Relaxed structures: amorphous Ge31Sb13Se39Te17

A learned potential made each cell by melting and quenching, and DFT then relaxed it at 0 K.

A cell of the glass, with its volume free (Ge30Sb12Se38Te17), relaxed in r2SCAN+rVV10:
97
Lattice="14.2373 0 0 0 14.2373 0 0 0 14.2373" pbc="T T T"
Se 8.874 1.649 0.092
Sb 3.061 0.758 0.339
Te 14.031 9.416 0.319
Se 3.028 12.325 0.349
Te 6.035 10.129 0.516
Ge 7.155 0.008 0.624
Ge 1.745 4.984 0.608
Se 2.89 7.452 0.866
Ge 9.79 4.915 1.028
Sb 7.104 4.151 1.209
Te 12.147 14.003 1.323
Se 10.456 7.325 1.446
Se 6.38 6.654 1.539
Se 5.34 1.203 1.594
Ge 10.238 1.381 2.081
Ge 12.923 3.883 2.059
Se 14.013 6.04 2.054
Sb 10.725 11.722 2.095
Se 2.733 3.705 2.555
Sb 7.963 12.525 2.557
Ge 0.688 2.64 3.115
Te 1.577 0.157 3.386
Te 10.678 3.655 3.522
Se 8.051 9.293 3.474
Se 8.849 0.431 3.759
Te 7.256 3.464 3.888
Se 4.381 8.737 3.98
Te 13.329 10.394 4.325
Sb 2.986 10.865 4.495
Ge 11.453 12.241 4.63
Se 12.291 6.678 4.943
Ge 6.261 9.869 4.893
Se 5.26 12.08 4.949
Te 5.539 5.564 5.079
Se 1.767 6.892 5.082
Se 12.398 0.118 5.272
Se 0.257 3.204 5.413
Ge 0.358 13.227 5.584
Sb 2.688 2.3 5.709
Ge 9.069 8.484 5.759
Se 8.796 5.932 6.09
Se 9.893 11.397 6.303
Ge 14.094 7.295 6.37
Sb 8.411 13.504 6.637
Ge 3.512 6.526 6.697
Ge 10.984 6.006 6.837
Se 6.454 1.984 6.938
Se 6.98 9.183 7.004
Se 2.345 10.414 7.015
Sb 13.97 9.941 7.073
Ge 5.518 4.159 7.3
Sb 2.033 0.242 7.652
Se 3.133 4.15 7.756
Ge 12.203 4.08 7.856
Te 10.448 0.718 8.122
Se 14.207 5.648 8.186
Te 11.1 8.257 8.253
Ge 12.273 12.901 8.312
Se 6.938 12.79 8.679
Se 3.344 7.769 8.813
Sb 5.911 0.892 9.276
Te 0.463 1.91 9.349
Se 6.378 5.06 9.354
Se 11.157 11.331 9.879
Ge 12.907 6.843 10.041
Sb 1.613 11.957 9.997
Ge 4.446 6.219 10.23
Sb 9.415 6.937 10.243
Te 11.122 4.612 10.299
Te 0.341 9.427 10.367
Ge 13.032 14.191 10.411
Ge 9.483 0.363 10.541
Te 4.22 11.167 10.7
Se 7.813 2.004 10.764
Se 7.663 10.195 10.918
Ge 9.207 12.112 11.023
Ge 1.956 2.449 11.526
Ge 2.923 4.748 11.514
Se 11.394 1 11.845
Se 11.053 8.207 11.92
Se 3.737 0.952 11.986
Se 5.272 7.707 11.952
Te 0.775 6.179 12.087
Ge 12.809 10.623 12.164
Te 0.271 13.021 12.284
Se 6.47 13.527 12.683
Se 8.579 5.694 12.813
Ge 1.924 8.601 12.98
Ge 8.148 9.921 13.248
Ge 4.841 11.833 13.164
Se 4.35 4.263 13.417
Se 9.76 11.698 13.362
Te 0.306 2.438 13.474
Ge 9.363 7.768 13.583
Ge 4.792 6.543 14.009
Se 11.739 3.899 14.173
Ge 12.817 6.947 14.219

A cell of the glass, with its volume free (Ge32Sb14Se40Te17), relaxed in r2SCAN+rVV10:
103
Lattice="14.4855 0 0 0 14.4855 0 0 0 14.4855" pbc="T T T"
Ge 1.422 7.776 0.006
Ge 9.381 12.391 0.073
Se 6.215 11.675 0.225
Sb 11.921 6.061 0.854
Se 11.851 8.781 0.94
Te 3.667 9.262 0.912
Se 12 2.229 0.987
Se 1.509 12.883 1.09
Se 1.392 2.075 1.198
Ge 13.522 10.815 1.466
Ge 8.635 1.504 1.568
Se 14.259 5.318 1.707
Ge 12.25 14.439 1.996
Ge 13.912 2.984 2.182
Se 3.122 5.706 2.245
Sb 4.997 3.106 2.315
Sb 4.126 13.643 2.291
Ge 8.988 11.851 2.788
Se 8.58 8.204 2.879
Te 6.492 0.788 3.049
Se 9.944 14.299 2.951
Sb 5.507 6.516 3.126
Ge 10.816 8.856 3.104
Sb 2.795 1.553 3.384
Ge 0.066 0.016 3.623
Te 8.865 4.36 3.631
Te 0.379 9.211 3.802
Te 11.322 11.135 4.143
Se 7.031 12.24 4.265
Se 13.815 2.298 4.433
Se 11.76 7.042 4.37
Sb 2.053 6.189 4.583
Se 3.412 12.022 4.847
Sb 5.758 4.246 4.895
Ge 9.069 6.751 4.863
Te 4.125 8.239 4.948
Ge 1.256 11.31 5.167
Ge 10.227 2.523 5.299
Se 14.141 13.026 5.631
Ge 6.794 7.673 5.837
Ge 13.072 8.619 5.861
Se 3.322 4.456 6.017
Se 8.174 1.399 6.226
Ge 8.203 13.181 6.226
Te 4.46 1.171 6.556
Te 14.12 6.262 7.018
Te 7.309 10.103 6.988
Te 11.977 0.58 7.216
Te 10.063 4.477 7.358
Ge 4.402 10.386 7.427
Se 0.951 2.349 7.483
Se 1.385 10.08 7.47
Ge 6.011 13.775 7.569
Se 6.534 6.311 7.802
Te 11.572 11.026 7.971
Sb 2.294 0.106 8.066
Ge 4.046 6.817 8.071
Ge 9.326 0.349 8.337
Ge 13.305 2.45 8.64
Ge 1.273 7.665 8.724
Ge 13.952 10.579 8.935
Se 4.524 12.373 8.86
Ge 12.154 13.263 9.138
Ge 9.16 2.72 9.177
Sb 12.217 5.139 9.169
Sb 6.456 2.797 9.419
Se 10.544 7.287 9.448
Sb 7.131 8.805 9.517
Se 4.503 8.907 9.642
Se 6.864 0.251 9.713
Se 4.071 5.068 10.087
Te 14.445 12.765 10.247
Sb 1.851 3.404 10.312
Se 14.138 8.689 10.29
Se 3.159 1.161 10.364
Se 13.915 1.447 10.832
Se 10.496 13.806 10.779
Se 7.393 11.197 10.889
Se 7.57 6.07 11.041
Te 10.437 3.576 11.299
Ge 11.009 7.669 11.713
Se 11.222 10.01 11.97
Se 6.284 2.627 12.078
Se 2.181 7.677 12.1
Sb 11.711 1.155 12.241
Se 3.101 12.057 12.243
Ge 3.353 5.691 12.311
Ge 9.033 10.77 12.619
Te 12.996 6.275 12.739
Ge 8.887 6.98 12.819
Se 2.143 3.764 12.917
Ge 6.778 4.771 12.855
Sb 5.816 13.421 12.857
Ge 5.546 9.801 13.141
Ge 2.083 14.262 13.375
Te 8.433 0.227 13.553
Se 0.187 9.942 13.751
Se 5.078 6.033 13.906
Se 7.974 8.928 13.921
Ge 2.244 11.074 14.231
Te 12.141 12.877 14.294
Se 4.322 0.568 14.361
Se 8.575 5.2 14.408

A cell of the glass, with its volume free (Ge30Sb12Se38Te17), relaxed in r2SCAN+rVV10:
97
Lattice="14.2221 0 0 0 14.2221 0 0 0 14.2221" pbc="T T T"
Ge 7.628 12.261 0.003
Sb 2.392 12.351 0.112
Te 1.058 1.756 0.18
Se 9.893 3.504 0.279
Te 2.184 5.489 0.532
Sb 4.442 7.07 0.518
Ge 12.8 0.904 0.705
Se 9.563 11.283 1.022
Ge 12.07 3.401 1.432
Ge 12.946 11.02 1.538
Sb 3.085 0.49 1.622
Se 5.875 11.845 1.569
Ge 8.664 1.216 1.921
Te 1.418 10.45 1.991
Ge 9.966 13.196 2.468
Te 12.675 13.411 2.858
Se 8.089 4.324 3.045
Se 11.41 5.951 2.959
Sb 7.275 10.32 3.226
Se 0.502 3.781 3.267
Te 4.695 8.373 3.345
Se 11.865 9.618 3.26
Se 11.049 2.354 3.635
Te 4.195 3.856 3.726
Te 6.64 0.543 3.752
Ge 6.861 6.48 3.803
Ge 13.441 5.596 4.147
Te 2.125 0.032 4.243
Te 0.977 7.504 4.218
Ge 1.925 11.663 4.292
Ge 6.582 3.047 4.537
Se 9.299 12.066 4.51
Ge 10.121 4.552 4.659
Se 8.662 7.902 4.943
Sb 13.331 2.363 5.007
Ge 13.384 9.199 5.001
Ge 3.863 10.252 5.018
Se 5.983 11.336 5.338
Ge 8.855 0.176 5.381
Ge 2.793 2.991 5.902
Se 0.167 11.207 5.858
Se 12.821 4.62 6.231
Te 5.659 5.926 6.245
Se 12.255 8.114 6.777
Se 4.929 2.035 7.026
Ge 7.476 7.684 6.982
Ge 6.917 3.577 7.055
Se 7.502 13.654 7.347
Se 2.498 5.05 7.368
Te 3.437 9.232 7.364
Se 11.563 13.01 7.486
Se 3.859 13.142 7.782
Te 0.324 1.739 8.124
Se 10.529 2.393 8.058
Sb 6.385 9.943 8.085
Sb 0.332 7.58 8.174
Se 9.187 10.283 8.213
Ge 9.374 12.598 8.333
Te 9.093 6.292 8.536
Ge 2.205 11.491 8.701
Ge 8.289 1.686 8.998
Ge 1.079 4.084 8.977
Ge 11.421 0.506 9.158
Sb 3.596 1.075 9.168
Se 13.445 5.565 9.487
Te 13.425 9.749 9.683
Se 5.567 4.642 9.812
Ge 7.268 6.217 10.427
Se 6.102 8.375 10.398
Sb 10.435 8.683 10.398
Se 9.553 13.806 10.434
Ge 13.442 1.072 10.457
Te 2.711 7.188 10.604
Se 3.719 11.214 10.666
Se 0.885 13.621 10.887
Se 8.74 3.323 11.1
Se 2.11 3.638 11.067
Te 5.582 0.722 11.224
Ge 6.339 3.171 11.575
Ge 8.046 9.278 11.788
Ge 2.605 9.478 11.798
Te 12.665 3.061 11.943
Se 7.162 11.512 12.011
Se 10.991 6.605 12.068
Ge 0.226 10.058 12.078
Sb 0.828 5.729 12.181
Se 11.002 10.462 12.315
Ge 10.25 1.874 12.695
Ge 0.092 12.453 12.879
Sb 8.3 5.725 12.976
Se 12.188 13.497 13.199
Se 5.983 4.29 13.605
Se 13.978 8.364 13.705
Se 4.056 9.39 13.691
Se 7.764 8.209 13.928
Sb 11.301 8.466 13.909
Se 7.722 0.387 14.008

A cell of the glass, with its volume free (Ge32Sb14Se40Te17), relaxed in r2SCAN+rVV10:
103
Lattice="14.5592 0 0 0 14.5592 0 0 0 14.5592" pbc="T T T"
Se 3.894 2.521 0.048
Se 12.333 7.125 0.073
Ge 11.805 9.442 0.405
Te 1.039 0.331 0.836
Se 13.781 10.598 0.919
Te 0.562 4.665 0.994
Ge 9.05 7.482 1.121
Ge 12.83 14.054 1.142
Te 5.3 12.2 1.236
Se 3.797 8.529 1.349
Sb 8.557 3.777 1.554
Ge 6.063 9.588 1.783
Se 12.11 1.843 1.871
Sb 3.737 4.355 1.9
Se 10.086 13.381 2.043
Se 10.152 9.482 2.132
Ge 2.909 10.943 2.103
Sb 8.418 0.813 2.398
Ge 0.031 2.426 2.519
Sb 0.676 7.737 2.887
Te 6.307 3.562 3.184
Te 7.176 7.228 3.253
Ge 13.129 10.835 3.355
Se 12.894 6.606 3.607
Sb 4.44 0.83 3.728
Se 2.686 2.819 3.747
Se 10.083 4.183 3.671
Te 13.677 13.499 3.715
Ge 11.018 13.936 4.336
Se 0.676 9.892 4.354
Se 2.825 13.272 4.397
Ge 13.8 4.313 4.495
Se 2.293 6.479 4.493
Se 6.711 13.146 4.738
Ge 8.9 5.903 4.769
Te 4.529 9.744 4.759
Ge 12.365 8.6 5.121
Sb 7.364 9.329 5.281
Se 10.691 11.642 5.307
Ge 4.616 12.221 5.519
Se 0.592 1.218 5.939
Se 10.105 7.638 5.89
Se 12.133 3.725 6.138
Ge 0.645 5.595 6.073
Ge 12.639 1.302 6.309
Te 4.865 1.712 6.364
Ge 6.87 0.088 6.607
Se 7.491 5.213 6.584
Te 9.201 1.174 6.655
Ge 13.784 7.494 6.961
Ge 6.587 7.432 7.096
Se 4.231 7.166 7.383
Sb 10.388 12.298 7.743
Se 1.845 4.505 7.878
Se 8.018 11.116 7.943
Se 4.393 12.222 7.919
Ge 0.956 2.298 7.986
Se 14.078 12.534 7.954
Se 0.744 8.835 8.278
Ge 6.596 12.979 8.4
Sb 9.999 6.471 8.699
Se 12.608 6.313 8.761
Te 11.225 9.797 8.853
Te 13.1 1.902 9.038
Ge 8.203 2.273 8.979
Ge 13.75 10.418 9.034
Se 10.186 3.775 9.153
Se 5.689 4.334 9.231
Se 2.567 1.209 9.384
Se 7.081 7.953 9.399
Sb 4.815 6.713 9.878
Sb 13.27 13.841 10.084
Se 3.235 10.166 10.446
Te 9.278 0.38 10.841
Ge 7.093 13.385 10.824
Sb 1.407 14.214 11.074
Sb 5.914 2.731 11.221
Se 13.946 10.751 11.427
Te 13.389 4.647 11.481
Se 7.935 11.273 11.502
Se 2.319 4.508 11.627
Ge 10.489 4.001 11.676
Te 9.914 6.688 11.698
Ge 5.154 9.565 11.899
Te 4.777 13.929 11.912
Sb 12.68 7.343 12.046
Ge 1.544 9.937 12.06
Se 7.876 3.716 12.667
Se 12.566 0.991 12.825
Ge 4.261 4.047 12.845
Se 1.449 7.738 12.987
Se 10.841 10.398 12.998
Ge 0.39 1.249 13.057
Ge 0.654 3.708 13.151
Ge 9.112 1.658 13.32
Ge 4.551 11.67 13.269
Ge 3.809 8.044 13.49
Se 5.251 6.069 13.686
Te 1.991 11.755 13.92
Sb 8.631 11.233 14.072
Ge 11.491 2.782 14.193
Se 7.361 8.829 14.227
Te 7.237 0.236 14.483

A cell of the glass, with its volume free (Ge30Sb12Se38Te17), relaxed in r2SCAN+rVV10:
97
Lattice="14.2991 0 0 0 14.2991 0 0 0 14.2991" pbc="T T T"
Se 3.796 12.922 0.039
Te 6.386 8.111 0.05
Ge 6.878 5.319 0.445
Se 13.904 12.527 0.505
Se 10.154 7.452 0.698
Sb 3.652 8.241 0.898
Ge 9.314 3.827 1.168
Ge 1.794 12.973 1.336
Sb 12.348 0.988 1.464
Te 0.109 8.575 1.475
Ge 12.631 10.667 1.648
Se 10.694 13.238 1.615
Ge 3.942 5.685 1.771
Ge 0.36 3.697 1.92
Te 6.949 0.273 2.034
Se 1.952 0.896 2.12
Se 12.584 5.293 2.48
Te 8.012 11.014 2.47
Ge 6.979 8.199 2.715
Se 6.13 5.592 2.856
Ge 9.34 0.139 3.147
Se 10.555 2.214 3.087
Ge 10.438 8.482 3.127
Se 2.136 11.524 3.214
Sb 5.294 12.048 3.3
Ge 14.229 0.542 3.404
Sb 5.231 2.168 3.443
Te 2.304 4.687 3.528
Te 4.512 9.018 3.506
Sb 13.063 7.659 3.753
Se 9.633 6.326 4.201
Te 12.713 10.988 4.403
Ge 0.391 12.613 4.446
Se 4.264 0.288 4.952
Ge 8.397 11.379 5.001
Se 0.247 2.177 5.109
Te 7.358 2.766 5.166
Se 9.514 13.479 5.353
Sb 7.824 7.684 5.503
Te 5.972 11.425 6.003
Se 9.578 9.601 6.069
Ge 6.416 0.183 6.283
Se 4.908 5.435 6.458
Se 10.774 3.333 6.637
Se 1.318 12.909 6.647
Te 2.318 8.44 6.766
Ge 0.355 0.749 6.987
Se 0.084 5.244 7.143
Sb 11.095 5.839 7.077
Se 12.31 0.317 7.439
Ge 6.699 4.119 7.571
Se 12.921 8.999 7.878
Te 8.432 6.403 7.982
Ge 4.039 6.895 8.105
Ge 0.33 7.42 8.066
Se 4.946 0.57 8.324
Ge 12.796 12.157 8.291
Ge 11.835 2.453 8.6
Se 8.575 1.077 8.726
Se 5.703 8.588 8.719
Te 1.713 2.054 8.755
Ge 13.97 3.667 8.955
Te 10.216 11.656 9.374
Se 11.462 5.726 9.726
Sb 10.926 8.354 9.675
Ge 5.428 12.473 9.812
Ge 6.549 1.238 9.955
Sb 1.835 9.913 9.954
Ge 2.962 5.715 10.147
Ge 10.024 2.098 10.33
Se 0.967 7.347 10.366
Se 13.856 12.666 10.449
Se 2.964 12.836 10.375
Ge 4.29 8.941 10.592
Te 6.073 3.697 10.657
Ge 13.446 0.842 10.891
Ge 8.037 10.479 10.896
Se 13.895 4.302 11.229
Se 8.612 8.035 11.473
Se 6.425 13.893 11.632
Ge 11.594 12.085 11.679
Sb 8.751 4.056 11.809
Se 4.236 6.927 11.845
Se 12.197 8.904 11.972
Se 5.351 10.601 11.984
Te 11.018 0.47 12.164
Sb 1.704 3.182 12.304
Ge 3.208 11.7 12.413
Se 1.489 10.145 12.594
Se 0.57 0.947 12.912
Ge 10.088 8.951 13.103
Te 9.036 11.32 13.254
Te 8.043 2.132 13.756
Se 11.15 3.889 13.765
Se 1.047 4.946 14.195
Se 4.658 4.305 14.273
Sb 12.514 6.119 14.272

A cell of the glass, with its volume free (Ge32Sb14Se40Te17), relaxed in r2SCAN+rVV10:
103
Lattice="14.5853 0 0 0 14.5853 0 0 0 14.5853" pbc="T T T"
Se 2.286 9.009 0.055
Ge 8.491 12.256 0.148
Sb 12.93 4.345 0.203
Ge 5.127 11.922 0.238
Ge 3.101 6.688 0.48
Sb 2.45 0.432 0.598
Ge 10.713 11.176 0.638
Te 5.913 7.017 0.978
Ge 12.47 12.811 1.417
Te 1.846 12.385 1.542
Se 0.281 5.76 1.735
Se 13.698 9.298 1.743
Se 14.442 1.802 1.836
Ge 11.878 7.644 2.001
Te 9.701 9.209 2.017
Se 6.972 12.232 1.956
Te 10.835 0.089 2.222
Ge 6.676 0.952 2.245
Ge 3.611 3.695 2.243
Se 7.599 3.277 2.253
Sb 4.915 9.354 2.52
Te 11.403 4.177 2.601
Ge 1.145 3.708 2.69
Te 3.914 1.129 3.04
Te 2.95 7.409 3.22
Ge 5.135 5.654 3.269
Ge 13.987 11.799 3.256
Ge 13.167 5.943 3.729
Sb 12.845 1.819 3.964
Se 8.165 6.241 3.967
Ge 9.705 12.841 4.081
Ge 8.078 3.928 4.488
Se 11.727 11.145 4.498
Se 6.553 9.382 4.582
Te 3.294 11.682 4.567
Se 14.203 13.978 4.758
Te 0.302 3.785 5.127
Se 6.143 2.995 5.498
Sb 9.41 7.951 5.534
Se 6.806 13.74 5.48
Se 9.94 3.182 5.74
Se 0.691 8.191 5.839
Se 10.444 14.434 5.922
Ge 5.05 7.551 6.014
Ge 2.13 10.026 6.227
Sb 5.696 11.467 6.23
Te 11.833 6.781 6.304
Sb 12.49 12.789 6.368
Se 3.254 5.27 6.711
Te 8.808 11.027 7.195
Ge 8.412 13.732 7.418
Se 3.46 1.935 7.472
Se 3.916 9.221 7.592
Se 0.565 11.154 7.59
Ge 6.708 3.352 7.788
Ge 9.11 4.091 7.814
Se 13.965 1.661 7.881
Ge 1.861 7.095 7.864
Sb 9.64 6.711 8.119
Sb 1.504 13.505 8.144
Se 6.348 7.069 8.188
Ge 5.052 5.109 8.286
Te 14.119 5.661 8.545
Te 4.197 12.58 8.943
Ge 4.543 0.565 9.108
Se 6.758 1.408 9.249
Ge 0.246 3.384 9.331
Te 12.135 10.022 9.436
Se 10.11 2.726 9.5
Ge 2.664 2.938 9.51
Ge 9.658 10.724 9.614
Sb 12.833 0.505 9.947
Se 0.007 13.204 10.256
Se 4.17 4.574 10.46
Sb 11.869 7.424 10.537
Se 8.171 9.143 10.482
Ge 2.282 6.795 10.58
Se 0.821 9.042 10.771
Se 9.82 12.767 10.853
Se 3.092 1.103 10.952
Ge 11.073 4.36 11.125
Se 8.659 5.624 11.472
Se 4.296 8.116 11.49
Te 13.853 2.61 11.611
Sb 7.436 13.393 11.655
Ge 13.955 7.716 12.307
Ge 2.622 9.465 12.349
Se 2.502 11.861 12.299
Sb 9.66 8.02 12.371
Se 6.853 2.706 12.655
Se 0.839 5.889 12.666
Se 11.586 10.407 13.131
Se 7.006 11.175 13.087
Te 10.678 2.819 13.365
Te 13.465 13.774 13.704
Se 4.664 14.291 13.75
Sb 8.382 4.46 13.814
Ge 0.612 11.796 13.845
Se 8.508 14.452 13.764
Ge 13.801 9.627 13.962
Se 11.779 6.644 14.274
Se 3.808 3.267 14.453
Ge 5.752 1.771 14.577
